Relaxed structures from a DFT study of Bi on Si's site at the 90° Shockley partial in Si (Fd-3m)

They can include metastable forms and reference structures, such as a clean host or a free molecule. Learned potentials proposed many of the starting structures, and made any amorphous part.

The defect in the dipole's cell (BiSi575, charge -1), relaxed in r2SCAN:
576
Lattice="18.8602 -18.9094 0.0129 21.0645 18.9094 -0.0214 0 0 15.3992" pbc="T T T"
Si 19.642 -16.151 0.018
Si 21.83 -15.35 0.019
Si 15.069 -12.992 0.015
Si 21.735 -12.995 0.013
Si 17.291 -12.202 0.017
Si 23.919 -12.168 0.012
Si 10.552 -9.858 0.018
Si 17.255 -9.839 0.013
Si 23.884 -9.829 0.008
Si 19.48 -9.055 0.011
Si 19.506 -6.697 0.012
Si 26.093 -6.721 0.001
Si 28.304 -5.97 0.022
Si 8.264 -5.879 0.01
Si 15.065 -5.897 0.006
Si 21.73 -5.906 0.009
Si 28.298 -3.634 0.028
Si 15.166 -3.534 0.005
Si 21.833 -3.549 0.01
Si 3.682 -2.756 0.019
Si 17.434 -2.759 0.006
Si 24.064 -2.754 0.002
Si 17.745 -0.413 0.013
Si 1.089 0.397 0.028
Si 19.978 0.396 -0.004
Si 20.277 2.743 0.008
Si 34.01 2.719 0.016
Si 7.346 2.791 0.001
Si 13.756 2.889 0.017
Si 29.325 3.44 0.042
Si 22.523 3.543 0.009
Si 15.967 3.597 0.007
Si 36.225 3.553 0.005
Si 29.369 5.838 0.021
Si 16.026 5.933 0.009
Si 22.632 5.901 0.006
Si 18.237 6.704 0.003
Si 24.873 6.682 0.01
Si 31.612 6.651 0.002
Si 24.902 9.048 0.004
Si 11.642 9.061 -0.01
Si 18.254 9.051 0.004
Si 13.85 9.82 0.023
Si 20.462 9.846 -0.001
Si 27.134 9.836 0.014
Si 20.425 12.202 -0.005
Si 27.108 12.21 0.001
Si 16.019 12.935 -0.015
Si 22.634 12.995 -0.005
Si 22.538 15.353 -0.008
Si 18.104 16.134 -0.015
Si 30.539 -3.083 0.123
Si 3.354 -0.397 0.08
Si 7.636 0.429 0.071
Si 13.824 12.155 0.053
Si 13.357 0.607 0.262
Bi 31.037 -0.54 0.651
Si 11.144 0.615 1.255
Si 33.519 -0.606 1.738
Si 11.723 -3.426 1.806
Si 10.587 2.866 1.759
Si 16.323 -16.144 1.942
Si 18.526 -15.345 1.944
Si 18.421 -12.989 1.939
Si 25.025 -12.96 1.923
Si 13.899 -12.245 1.94
Si 20.628 -12.2 1.937
Si 13.893 -9.855 1.93
Si 20.588 -9.846 1.934
Si 27.182 -9.82 1.907
Si 16.129 -9.06 1.939
Si 29.403 -9.098 1.927
Si 9.433 -9.035 1.944
Si 22.795 -9.046 1.935
Si 29.391 -6.776 1.937
Si 16.161 -6.687 1.941
Si 22.814 -6.698 1.933
Si 9.438 -6.634 1.93
Si 18.403 -5.909 1.937
Si 25.027 -5.915 1.928
Si 11.686 -5.822 1.869
Si 25.106 -3.564 1.931
Si 4.837 -3.532 1.948
Si 18.509 -3.549 1.94
Si 33.755 -2.919 1.931
Si 20.752 -2.753 1.931
Si 14.056 -2.704 1.909
Si 21.044 -0.405 1.914
Si 27.53 -0.426 1.911
Si 23.306 0.392 1.868
Si 37.713 0.405 1.911
Si 16.983 2.749 1.937
Si 23.633 2.735 1.923
Si 4.079 2.761 1.934
Si 32.738 3.402 1.941
Si 19.208 3.541 1.934
Si 25.92 3.496 1.921
Si 6.232 3.608 1.905
Si 12.723 3.726 1.921
Si 32.726 5.816 1.927
Si 19.311 5.896 1.929
Si 26 5.871 1.923
Si 12.742 6.034 1.93
Si 14.959 6.732 1.933
Si 21.534 6.695 1.929
Si 8.344 6.766 1.862
Si 28.272 9.036 1.937
Si 14.958 9.06 1.944
Si 21.564 9.055 1.926
Si 17.157 9.842 1.928
Si 23.787 9.847 1.926
Si 17.118 12.186 1.926
Si 23.76 12.212 1.923
Si 19.31 12.986 1.921
Si 25.983 13.012 1.926
Si 19.211 15.337 1.912
Si 21.397 16.143 1.914
Si 21.085 18.502 1.923
Si 31.594 -6.028 2.028
Si 27.322 -2.789 1.965
Si 7.062 -2.704 1.956
Si 14.539 -0.379 2.007
Si 4.485 0.415 2
Si 16.755 0.396 1.961
Si 28.254 6.641 1.96
Si 31.57 -3.702 2.104
Si 6.798 -0.338 2.107
Si 30.373 2.727 2.061
Si 29.586 0.531 2.555
Si 11.244 -0.343 3.462
Si 34.312 0.368 3.745
Si 9.476 3.682 3.694
Si 26.084 -9.069 3.839
Si 12.777 -9.023 3.847
Si 12.794 -6.628 3.824
Si 10.663 -2.648 3.753
Si 24.249 -0.417 3.839
Si 36.603 -0.416 3.802
Si 1.106 0.405 3.845
Si 26.45 0.378 3.807
Si 33.993 2.726 3.841
Si 13.699 2.779 3.827
Si 22.534 3.54 3.846
Si 36.217 3.542 3.839
Si 22.642 5.901 3.848
Si 9.453 6.006 3.764
Si 24.885 6.687 3.844
Si 18.244 9.034 3.849
Si 24.918 9.062 3.845
Si 20.416 12.192 3.846
Si 27.151 12.256 3.845
Si 22.623 12.985 3.845
Si 22.521 15.341 3.839
Si 18.108 16.14 3.839
Si 19.649 -16.146 3.869
Si 21.835 -15.342 3.87
Si 15.065 -13.004 3.86
Si 21.734 -12.992 3.862
Si 17.288 -12.212 3.862
Si 23.926 -12.194 3.857
Si 10.553 -9.858 3.864
Si 23.884 -9.851 3.855
Si 17.256 -9.85 3.859
Si 19.478 -9.064 3.858
Si 19.505 -6.708 3.857
Si 26.078 -6.74 3.851
Si 28.295 -6.036 3.856
Si 15.05 -5.87 3.863
Si 21.724 -5.911 3.856
Si 8.326 -5.8 3.863
Si 28.307 -3.727 3.868
Si 21.822 -3.56 3.852
Si 34.819 -3.627 3.887
Si 15.126 -3.497 3.869
Si 8.316 -3.387 3.853
Si 3.657 -2.765 3.863
Si 24.04 -2.766 3.852
Si 17.413 -2.747 3.865
Si 3.339 -0.405 3.869
Si 17.728 -0.401 3.921
Si 13.442 0.421 3.9
Si 19.991 0.393 3.871
Si 20.287 2.742 3.854
Si 26.991 2.7 3.88
Si 7.301 2.893 3.856
Si 15.917 3.547 3.857
Si 16.004 5.899 3.857
Si 29.361 5.868 3.927
Si 18.22 6.683 3.852
Si 31.612 6.655 3.859
Si 11.647 6.768 3.852
Si 11.638 9.088 3.859
Si 13.859 9.803 3.879
Si 20.452 9.836 3.85
Si 27.154 9.866 3.854
Si 13.842 12.124 3.916
Si 16.021 12.942 3.865
Si 30.438 -2.849 4.022
Si 29.306 3.481 4.005
Si 7.712 0.603 4.122
Si 29.855 -0.611 4.613
Si 9.916 0.607 5.122
Si 27.635 -0.615 5.552
Si 10.454 2.851 5.627
Si 11.714 -3.434 5.738
Si 33.409 -0.437 5.729
Si 37.719 0.4 5.719
Si 8.359 6.748 5.714
Si 21.118 18.509 5.749
Si 16.304 -16.152 5.79
Si 18.512 -15.355 5.793
Si 18.412 -12.997 5.79
Si 25.025 -12.944 5.796
Si 13.938 -12.203 5.785
Si 20.621 -12.208 5.789
Si 20.58 -9.854 5.786
Si 13.91 -9.829 5.771
Si 27.19 -9.828 5.759
Si 16.143 -9.05 5.782
Si 22.787 -9.062 5.78
Si 29.397 -9.066 5.793
Si 9.431 -9.038 5.79
Si 16.171 -6.686 5.778
Si 22.799 -6.717 5.782
Si 29.387 -6.743 5.801
Si 9.438 -6.641 5.786
Si 31.592 -6 5.838
Si 18.41 -5.912 5.781
Si 25.009 -5.946 5.776
Si 11.682 -5.829 5.762
Si 18.517 -3.556 5.78
Si 25.057 -3.613 5.781
Si 4.822 -3.549 5.778
Si 27.264 -2.901 5.774
Si 20.759 -2.756 5.779
Si 33.697 -2.799 5.783
Si 7.032 -2.707 5.769
Si 14.018 -2.697 5.818
Si 21.046 -0.41 5.794
Si 4.326 0.409 5.819
Si 16.597 0.403 5.845
Si 23.268 0.407 5.78
Si 16.971 2.742 5.783
Si 23.606 2.749 5.781
Si 4.084 2.773 5.782
Si 19.205 3.535 5.775
Si 25.873 3.536 5.778
Si 32.854 3.52 5.795
Si 6.241 3.631 5.8
Si 12.67 3.578 5.754
Si 12.711 5.924 5.761
Si 19.309 5.894 5.776
Si 25.982 5.9 5.78
Si 32.783 5.892 5.779
Si 14.926 6.685 5.784
Si 21.535 6.687 5.773
Si 28.227 6.692 5.818
Si 14.943 9.024 5.799
Si 21.564 9.047 5.772
Si 28.26 9.068 5.79
Si 17.151 9.807 5.777
Si 23.788 9.835 5.771
Si 17.125 12.149 5.775
Si 23.755 12.2 5.767
Si 19.309 12.982 5.771
Si 25.975 12.997 5.768
Si 19.217 15.34 5.766
Si 21.406 16.145 5.767
Si 31.566 -3.674 5.886
Si 6.534 -0.373 5.881
Si 14.276 -0.338 5.945
Si 30.629 2.696 5.892
Si 31.229 0.389 6.192
Si 9.821 -0.371 7.309
Si 26.721 0.344 7.547
Si 10.414 -2.679 7.595
Si 24.416 -0.412 7.642
Si 34.514 0.371 7.611
Si 9.472 3.674 7.586
Si 9.446 5.997 7.64
Si 19.647 -16.149 7.718
Si 21.834 -15.347 7.718
Si 15.07 -12.994 7.715
Si 21.739 -12.99 7.713
Si 17.29 -12.203 7.716
Si 23.924 -12.161 7.712
Si 10.549 -9.857 7.717
Si 17.255 -9.839 7.712
Si 23.893 -9.819 7.708
Si 19.479 -9.055 7.711
Si 12.782 -9.048 7.697
Si 26.101 -9.038 7.685
Si 12.812 -6.666 7.675
Si 19.505 -6.697 7.711
Si 26.114 -6.698 7.7
Si 8.263 -5.878 7.709
Si 15.064 -5.897 7.705
Si 21.729 -5.905 7.708
Si 28.328 -5.931 7.721
Si 28.366 -3.584 7.729
Si 34.805 -3.638 7.683
Si 8.191 -3.506 7.697
Si 15.165 -3.534 7.705
Si 21.828 -3.549 7.708
Si 3.683 -2.757 7.719
Si 17.432 -2.76 7.705
Si 24.056 -2.752 7.7
Si 17.74 -0.413 7.715
Si 36.726 -0.413 7.663
Si 1.1 0.399 7.73
Si 19.971 0.397 7.698
Si 20.273 2.744 7.706
Si 27.018 2.701 7.665
Si 34.014 2.708 7.717
Si 7.346 2.791 7.7
Si 13.756 2.888 7.716
Si 29.322 3.448 7.743
Si 22.518 3.546 7.705
Si 15.968 3.594 7.706
Si 36.225 3.55 7.706
Si 29.363 5.844 7.721
Si 16.028 5.929 7.707
Si 22.629 5.903 7.704
Si 11.651 6.737 7.681
Si 18.238 6.702 7.703
Si 24.869 6.684 7.706
Si 31.607 6.654 7.701
Si 18.256 9.049 7.705
Si 24.9 9.05 7.702
Si 11.643 9.059 7.688
Si 13.85 9.819 7.72
Si 20.463 9.844 7.698
Si 27.13 9.845 7.714
Si 13.824 12.153 7.748
Si 20.427 12.2 7.696
Si 27.106 12.216 7.701
Si 16.019 12.936 7.687
Si 22.635 12.993 7.694
Si 22.54 15.351 7.692
Si 18.103 16.131 7.687
Si 30.583 -2.85 7.846
Si 3.361 -0.397 7.78
Si 7.636 0.429 7.77
Si 13.358 0.606 7.962
Si 31.131 -0.606 8.361
Si 11.144 0.615 8.954
Si 33.336 -0.607 9.368
Si 11.722 -3.425 9.506
Si 10.587 2.866 9.458
Si 16.329 -16.145 9.639
Si 18.529 -15.344 9.643
Si 18.423 -12.988 9.638
Si 25.026 -12.959 9.622
Si 13.894 -12.251 9.637
Si 20.63 -12.198 9.636
Si 13.89 -9.86 9.629
Si 20.591 -9.843 9.632
Si 27.183 -9.821 9.605
Si 16.127 -9.063 9.639
Si 29.402 -9.099 9.624
Si 9.431 -9.034 9.642
Si 22.798 -9.043 9.633
Si 29.391 -6.779 9.629
Si 16.159 -6.689 9.641
Si 22.818 -6.693 9.631
Si 9.437 -6.633 9.63
Si 18.402 -5.91 9.637
Si 25.032 -5.909 9.624
Si 11.686 -5.822 9.569
Si 25.113 -3.558 9.625
Si 4.837 -3.532 9.649
Si 18.507 -3.548 9.64
Si 33.742 -2.899 9.624
Si 20.751 -2.753 9.63
Si 14.056 -2.704 9.609
Si 21.039 -0.403 9.616
Si 27.568 -0.424 9.576
Si 23.301 0.395 9.57
Si 37.726 0.405 9.604
Si 16.982 2.748 9.638
Si 23.625 2.741 9.62
Si 4.081 2.761 9.633
Si 32.727 3.391 9.629
Si 19.208 3.54 9.634
Si 25.912 3.5 9.615
Si 6.232 3.608 9.604
Si 12.723 3.725 9.62
Si 32.72 5.807 9.621
Si 19.31 5.895 9.63
Si 25.993 5.875 9.621
Si 12.742 6.032 9.629
Si 14.96 6.729 9.631
Si 21.533 6.695 9.629
Si 8.344 6.766 9.561
Si 28.267 9.043 9.635
Si 14.96 9.056 9.638
Si 21.564 9.054 9.627
Si 17.158 9.841 9.628
Si 23.787 9.847 9.626
Si 17.119 12.185 9.625
Si 23.76 12.211 9.623
Si 19.312 12.984 9.62
Si 25.982 13.013 9.628
Si 19.212 15.334 9.611
Si 21.398 16.141 9.614
Si 21.094 18.501 9.62
Si 31.587 -6.021 9.71
Si 27.329 -2.783 9.651
Si 7.062 -2.704 9.656
Si 14.538 -0.378 9.709
Si 4.489 0.415 9.7
Si 16.753 0.396 9.663
Si 30.373 2.658 9.723
Si 28.247 6.65 9.653
Si 31.569 -3.697 9.768
Si 6.801 -0.338 9.807
Si 29.762 0.353 9.971
Si 11.242 -0.343 11.162
Si 34.294 0.346 11.357
Si 9.476 3.682 11.393
Si 26.083 -9.071 11.537
Si 12.775 -9.026 11.546
Si 26.077 -6.743 11.548
Si 12.792 -6.63 11.524
Si 28.293 -6.044 11.548
Si 24.05 -2.758 11.545
Si 10.663 -2.648 11.453
Si 24.281 -0.406 11.528
Si 36.593 -0.417 11.473
Si 1.111 0.405 11.542
Si 26.496 0.378 11.483
Si 33.992 2.711 11.522
Si 13.698 2.779 11.528
Si 22.532 3.54 11.548
Si 36.215 3.537 11.532
Si 22.639 5.902 11.549
Si 9.453 6.005 11.462
Si 24.883 6.687 11.545
Si 11.647 6.767 11.55
Si 18.244 9.033 11.549
Si 24.917 9.062 11.546
Si 20.417 12.191 11.546
Si 27.15 12.256 11.547
Si 22.623 12.984 11.545
Si 22.522 15.34 11.539
Si 18.107 16.141 11.535
Si 19.65 -16.146 11.568
Si 21.836 -15.342 11.569
Si 15.064 -13.007 11.556
Si 21.734 -12.992 11.562
Si 17.288 -12.213 11.56
Si 23.926 -12.195 11.557
Si 10.55 -9.862 11.562
Si 23.883 -9.852 11.554
Si 17.256 -9.849 11.558
Si 19.48 -9.062 11.557
Si 19.508 -6.704 11.556
Si 15.049 -5.871 11.564
Si 21.729 -5.906 11.554
Si 8.325 -5.801 11.564
Si 28.307 -3.737 11.552
Si 21.828 -3.553 11.551
Si 34.813 -3.616 11.574
Si 15.125 -3.497 11.57
Si 8.315 -3.387 11.554
Si 3.657 -2.765 11.563
Si 17.413 -2.747 11.567
Si 3.342 -0.405 11.568
Si 17.728 -0.401 11.624
Si 13.44 0.422 11.601
Si 19.994 0.393 11.576
Si 20.285 2.742 11.557
Si 26.982 2.706 11.575
Si 7.302 2.892 11.556
Si 15.917 3.548 11.558
Si 16.004 5.9 11.558
Si 29.355 5.853 11.604
Si 31.609 6.647 11.552
Si 18.219 6.682 11.553
Si 11.638 9.087 11.555
Si 13.86 9.8 11.569
Si 20.452 9.835 11.551
Si 27.154 9.865 11.556
Si 13.844 12.119 11.592
Si 16.018 12.95 11.559
Si 30.447 -2.884 11.692
Si 29.305 3.462 11.653
Si 7.712 0.603 11.824
Si 29.866 -0.635 12.145
Si 9.916 0.607 12.824
Si 27.686 -0.608 13.227
Si 10.454 2.851 13.327
Si 11.713 -3.434 13.438
Si 33.454 -0.428 13.382
Si 37.713 0.4 13.395
Si 8.358 6.745 13.412
Si 21.114 18.509 13.439
Si 16.301 -16.152 13.485
Si 18.51 -15.355 13.491
Si 18.412 -12.997 13.489
Si 25.023 -12.946 13.495
Si 13.943 -12.199 13.482
Si 20.621 -12.208 13.488
Si 20.58 -9.853 13.485
Si 13.912 -9.826 13.47
Si 27.188 -9.832 13.457
Si 22.788 -9.06 13.479
Si 29.395 -9.071 13.49
Si 9.432 -9.042 13.49
Si 16.145 -9.049 13.481
Si 16.173 -6.684 13.478
Si 22.801 -6.713 13.481
Si 29.383 -6.748 13.496
Si 9.437 -6.643 13.486
Si 31.599 -6.033 13.523
Si 18.414 -5.91 13.481
Si 25.012 -5.943 13.473
Si 11.681 -5.83 13.463
Si 31.576 -3.714 13.544
Si 18.521 -3.554 13.48
Si 25.064 -3.605 13.475
Si 4.821 -3.549 13.479
Si 27.274 -2.893 13.455
Si 20.766 -2.755 13.48
Si 33.693 -2.799 13.478
Si 7.031 -2.707 13.47
Si 14.018 -2.698 13.519
Si 21.063 -0.409 13.494
Si 4.324 0.408 13.52
Si 16.596 0.403 13.546
Si 23.295 0.404 13.477
Si 16.971 2.743 13.485
Si 30.625 2.748 13.546
Si 4.083 2.772 13.482
Si 23.609 2.75 13.483
Si 19.205 3.535 13.478
Si 25.876 3.535 13.481
Si 32.866 3.528 13.479
Si 6.24 3.629 13.499
Si 12.669 3.58 13.454
Si 12.71 5.926 13.461
Si 19.308 5.894 13.477
Si 25.981 5.898 13.481
Si 32.788 5.899 13.474
Si 14.924 6.689 13.483
Si 21.535 6.686 13.475
Si 28.232 6.675 13.509
Si 14.941 9.029 13.497
Si 21.563 9.047 13.474
Si 28.264 9.057 13.488
Si 17.149 9.81 13.475
Si 23.788 9.835 13.473
Si 17.122 12.152 13.469
Si 23.755 12.199 13.468
Si 19.307 12.984 13.47
Si 25.975 12.997 13.47
Si 19.217 15.342 13.462
Si 21.405 16.145 13.464
Si 6.533 -0.373 13.583
Si 14.275 -0.338 13.646
Si 31.276 0.465 13.586
Si 9.821 -0.372 15.009
Si 26.757 0.343 15.243
Si 10.414 -2.68 15.296
Si 24.441 -0.417 15.345
Si 36.739 -0.408 15.35
Si 34.533 0.387 15.29
Si 9.472 3.675 15.286
Si 9.445 5.998 15.34
Si 26.091 -9.055 15.384
Si 12.783 -9.048 15.398
Si 12.813 -6.666 15.375
Si 34.808 -3.638 15.376
Si 8.191 -3.507 15.397
Si 27.024 2.7 15.368
Si 11.651 6.738 15.381
